Relaxed surfaces of CsRbCdSnTe4 (Fdd2)

Miller indices refer to the conventional cell with roughly a = 7.0 Å, b = 14.9 Å, c = 25.1 Å. A slab's termination, or an adsorbate's site, needn't be the most stable one. Unless it was free, the lattice is the bulk crystal's, which may come from another functional.

A (011) slab (4 Cd, 4 Cs, 4 Rb, 4 Sn and 16 Te atoms), relaxed in r2SCAN+rVV10 with the first 8 atoms held:
32
Lattice="6.9849 0 0 0 14.6616 0 0 0 27.5733" pbc="T T F"
Te 6.905 2.95 12.711
Te 5.319 10.281 12.711
Cs 0 6.83 12.966
Cs 5.239 14.161 12.966
Rb 3.492 4.048 14.607
Rb 1.746 11.379 14.607
Te 1.842 0.592 14.867
Te 3.396 7.923 14.867
Te 6.929 4.224 8.498
Te 5.294 11.555 8.498
Rb 6.948 0.414 8.658
Rb 5.276 7.745 8.658
Te 3.582 1.433 10.047
Te 1.657 8.764 10.047
Cd 1.765 3.595 10.584
Sn 5.236 3.583 10.581
Sn 0.002 10.914 10.581
Cd 3.473 10.926 10.584
Te 3.594 5.716 11.213
Te 1.645 13.047 11.213
Te 0.122 5.156 16.415
Te 5.116 12.487 16.415
Sn 1.773 7.288 17.026
Cd 5.287 7.326 16.953
Sn 3.466 14.619 17.026
Cd 6.936 14.657 16.953
Te 5.103 2.144 17.481
Te 0.135 9.475 17.481
Te 3.509 6.649 19.077
Te 1.729 13.98 19.077
Cs 1.704 3.169 19.186
Cs 3.535 10.499 19.186

A (010) slab (4 Cd, 4 Cs, 4 Rb, 4 Sn and 16 Te atoms), relaxed in r2SCAN+rVV10:
32
Lattice="6.9849 0 0 3.4925 12.6268 0 0 0 30.6269" pbc="T T F"
Te 6.957 4.787 8.218
Te 3.358 7.996 8.488
Cs 1.771 1.785 9.653
Cd 5.162 6.271 9.789
Sn 8.65 6.272 9.773
Rb 8.754 10.648 10.39
Te 3.301 4.682 11.376
Te 7.023 7.721 11.497
Te 5.377 1.662 11.753
Te 5.251 11.083 11.807
Sn 0.077 0.08 13.296
Cd 3.546 0.126 13.361
Cs 3.581 7.882 13.418
Rb 6.952 4.676 13.511
Te 8.883 11.084 14.787
Te 1.694 1.634 14.908
Te 6.932 7.947 15.719
Te 3.645 4.771 15.84
Rb 5.205 10.989 17.116
Cs 5.327 1.568 17.209
Cd 1.8 6.439 17.266
Sn 5.316 6.394 17.331
Te 6.997 4.769 18.82
Te 3.63 7.975 18.874
Te 1.784 1.408 19.13
Te 8.54 10.996 19.251
Rb 3.515 4.335 20.237
Cd 10.401 12.584 20.838
Sn 6.904 12.585 20.853
Cs 7.01 8.098 20.973
Te 5.104 1.682 22.139
Te 5.211 11.101 22.409

A (001) slab (2 Cd, 2 Cs, 2 Rb, 2 Sn and 8 Te atoms), relaxed in r2SCAN+rVV10 with the first 6 atoms held:
16
Lattice="6.9849 0 0 3.4925 7.4516 0 0 0 25.9234" pbc="T T F"
Rb 3.492 0 11.42
Te 7.065 2.191 11.402
Te 3.412 5.261 11.402
Te 5.142 1.533 14.528
Cs 1.746 3.726 14.503
Te 5.335 5.918 14.528
Cs 0 0 8.162
Te 3.421 2.173 8.267
Te 7.056 5.279 8.267
Sn 1.746 3.726 9.81
Cd 5.239 3.726 9.833
Cd 0 0 16.104
Sn 3.492 0 16.154
Rb 5.239 3.726 17.575
Te 1.814 1.515 17.725
Te 8.664 5.937 17.725

A (012) slab (6 Cd, 6 Cs, 6 Rb, 6 Sn and 24 Te atoms), relaxed in r2SCAN+rVV10 with the first 26 atoms held:
48
Lattice="6.9849 0 0 3.4925 19.5331 0 0 0 32.8376" pbc="T T F"
Sn 3.492 16.317 12.813
Cd 6.985 16.332 12.796
Te 3.396 9.261 13.007
Te 5.159 14.123 13.029
Cs 5.239 0.68 13.979
Rb 3.492 5.516 14.035
Te 7.081 11.6 14.989
Te 8.811 16.465 15.014
Sn 1.746 9.394 15.222
Cd 5.239 9.408 15.204
Te 1.842 2.337 15.415
Te 7.065 7.199 15.438
Cs 3.492 13.289 16.388
Rb 5.239 18.125 16.444
Te 5.142 4.676 17.398
Te 3.412 9.541 17.422
Sn 3.492 2.47 17.63
Cd 6.985 2.485 17.613
Te 5.159 0.275 17.846
Te 6.889 14.946 17.824
Cs 1.746 6.365 18.796
Rb 6.985 11.201 18.852
Te 1.826 2.617 19.831
Te 3.589 17.286 19.806
Sn 5.239 15.079 20.039
Cd 8.731 15.094 20.021
Te 6.952 3.563 8.259
Rb 6.965 0.053 9.555
Sn 5.198 3.67 10.349
Te 3.541 5.881 10.341
Cd 1.745 3.639 10.443
Te 3.581 1.437 10.609
Te 8.802 16.209 10.623
Cs 7.002 7.412 11.453
Rb 8.846 12.738 11.991
Te 6.821 3.811 12.614
Te 5.141 18.531 12.686
Te 5.333 8.152 20.223
Te 3.581 12.874 20.192
Cs 6.956 18.779 21.077
Rb 5.144 4.684 21.245
Te 8.551 10.428 22.197
Te 6.938 15.144 22.217
Cd 3.402 8.233 22.388
Sn 6.944 8.19 22.504
Te 1.603 5.973 22.571
Cs 5.123 11.877 23.525
Te 5.171 8.167 24.582

A (013) slab (6 Cd, 6 Cs, 6 Rb, 6 Sn and 24 Te atoms), relaxed in r2SCAN+rVV10 with the first 20 atoms held:
48
Lattice="6.9849 0 0 0 25.6744 0 0 0 27.9937" pbc="T T F"
Te 5.335 5.936 11.855
Te 3.396 18.774 11.855
Te 1.826 0.552 12.474
Te 6.905 13.389 12.474
Te 1.65 8.606 13.363
Te 0.096 21.444 13.363
Rb 5.239 2.451 13.567
Rb 3.492 15.288 13.567
Sn 0 6.483 14.005
Cd 3.492 6.494 13.985
Sn 1.746 19.32 14.005
Cd 5.239 19.331 13.985
Cs 5.239 10.528 14.42
Cs 3.492 23.365 14.42
Te 1.666 4.367 14.629
Te 0.08 17.205 14.629
Te 1.842 12.425 15.519
Te 6.889 25.262 15.519
Te 5.319 7.04 16.139
Te 3.412 19.877 16.139
Te 6.973 12.38 8.225
Te 1.758 25.218 8.225
Te 5.146 2.183 9.855
Te 3.586 15.021 9.855
Rb 6.939 9.232 10.157
Rb 1.793 22.069 10.157
Sn 3.481 0.027 10.292
Cd 6.942 0.002 10.338
Cd 1.789 12.84 10.338
Sn 5.25 12.864 10.292
Cs 1.698 3.877 10.655
Cs 0.048 16.715 10.655
Te 3.619 10.704 10.927
Te 5.112 23.541 10.927
Te 3.642 2.205 17.012
Te 5.089 15.042 17.012
Rb 1.67 9.22 17.176
Rb 0.076 22.057 17.176
Cd 1.809 0.084 17.644
Cd 6.922 12.921 17.644
Sn 5.261 0.062 17.734
Sn 3.47 12.899 17.734
Cs 0.019 3.843 18.035
Cs 1.727 16.68 18.035
Te 5.119 10.748 18.237
Te 3.612 23.585 18.237
Te 0.027 0.456 19.795
Te 1.719 13.293 19.795

A (021) slab (6 Cd, 6 Cs, 6 Rb, 6 Sn and 24 Te atoms), relaxed in r2SCAN+rVV10 with the first 20 atoms held:
48
Lattice="6.9849 0 0 3.4925 26.33 0 0 0 29.1584" pbc="T T F"
Rb 3.492 18.728 12.354
Te 5.159 12.255 12.664
Te 7.081 9.071 12.918
Cs 1.746 2.605 13.227
Te 3.396 22.423 13.55
Sn 3.492 14.209 13.688
Cd 6.985 14.231 13.681
Te 3.412 6.014 13.821
Rb 8.731 25.838 14.141
Te 7.065 19.365 14.451
Te 5.142 16.181 14.705
Cs 3.492 9.715 15.014
Te 5.335 3.202 15.337
Cd 5.239 21.34 15.468
Sn 8.731 21.318 15.475
Te 1.826 13.124 15.608
Rb 6.985 6.617 15.928
Te 1.666 0.145 16.238
Te 7.081 23.291 16.491
Cs 8.731 16.825 16.801
Te 1.901 1.214 8.304
Rb 3.515 4.457 9.243
Te 8.758 24.402 9.161
Te 3.473 8.218 9.99
Sn 3.557 0.003 10.11
Cd 0.061 0.065 10.083
Te 7.095 5.151 10.861
Rb 1.869 11.509 10.89
Te 5.185 1.916 11.289
Cs 7.009 22.147 11.569
Te 8.799 15.318 11.785
Sn 1.764 7.121 11.863
Cd 5.266 7.088 11.891
Te 5.382 25.323 12.108
Te 6.971 10.127 17.005
Rb 5.226 13.164 17.224
Sn 6.974 2.097 17.294
Cd 3.466 2.171 17.256
Te 3.455 20.211 17.354
Te 3.672 7.265 17.958
Te 1.626 4.114 18.248
Cs 3.485 23.974 18.481
Cd 1.828 9.204 19.072
Sn 5.315 9.218 19.055
Te 5.244 1.013 19.161
Te 3.632 11.249 19.825
Cs 5.262 4.761 20.255
Te 6.992 8.182 20.949
